Relaxed point defects in Zr3PbO (Cmcm)

Each is one defect in a periodic cell, named by the atoms that it adds and removes. Nearby atoms may have rearranged, and its site needn't be the most stable one. Unless it was free, the lattice is the bulk crystal's, which may come from another functional.

One interstitial O atom (O15Pb14Zr42), relaxed in r2SCAN with the lattice free:
71
Lattice="0 0 9.0676 12.426 5.829 0 24.8521 23.3161 0" pbc="T T T"
O 8.89 5.844 0
O 14.204 11.707 0.013
O 19.518 17.502 0
Zr 7.094 4.393 0.323
Zr 17.78 16.058 0.308
Zr 21.314 16.051 0.323
Zr 35.48 27.716 0.308
Zr 12.454 10.238 0.359
Zr 15.954 10.238 0.359
Zr 26.63 21.794 0.45
Pb 5.311 2.926 2.263
Zr 8.903 6.32 2.263
Zr 12.471 6.284 2.263
Pb 10.671 8.755 2.263
Pb 14.204 8.764 2.263
Zr 17.769 12.126 2.263
Zr 14.204 12.237 2.263
Pb 16.057 14.576 2.263
Pb 19.548 14.601 2.263
Zr 19.505 17.978 2.263
Zr 23.065 17.955 2.263
Pb 24.777 20.405 2.263
Zr 28.363 23.771 2.263
Pb 33.712 26.259 2.263
Zr 26.63 21.794 4.075
Zr 7.094 4.393 4.202
Zr 12.454 10.238 4.166
Zr 15.954 10.238 4.166
Zr 17.78 16.058 4.217
Zr 21.314 16.051 4.202
Zr 35.48 27.716 4.217
O 8.89 5.844 4.525
O 14.204 11.707 4.512
O 17.766 11.687 4.528
O 19.518 17.502 4.525
O 23.068 17.516 4.528
O 24.94 23.302 4.575
O 28.32 23.302 4.575
Zr 19.573 13.115 4.827
Zr 21.261 18.944 4.827
Zr 1.778 1.582 4.903
Zr 10.712 7.288 4.884
Zr 16 13.156 4.877
Zr 24.834 18.985 4.877
Zr 30.122 24.775 4.884
Pb 3.601 3.064 6.796
Zr 8.881 5.39 6.796
Pb 12.381 8.893 6.796
Zr 14.204 11.263 6.796
Zr 17.798 11.261 6.796
Pb 17.827 14.534 6.796
Pb 21.328 14.577 6.796
Zr 19.527 17.048 6.796
Zr 23.036 17.09 6.796
Pb 23.007 20.363 6.796
Pb 26.63 20.403 6.796
Zr 24.79 22.748 6.796
Zr 28.47 22.748 6.796
O 26.63 23.816 6.796
Pb 31.932 26.235 6.796
Zr 1.778 1.582 8.69
Zr 10.712 7.288 8.708
Zr 16 13.156 8.716
Zr 24.834 18.985 8.716
Zr 30.122 24.775 8.708
Zr 19.573 13.115 8.766
Zr 21.261 18.944 8.766
O 24.94 23.302 9.018
O 28.32 23.302 9.018
O 17.766 11.687 9.064
O 23.068 17.516 9.064
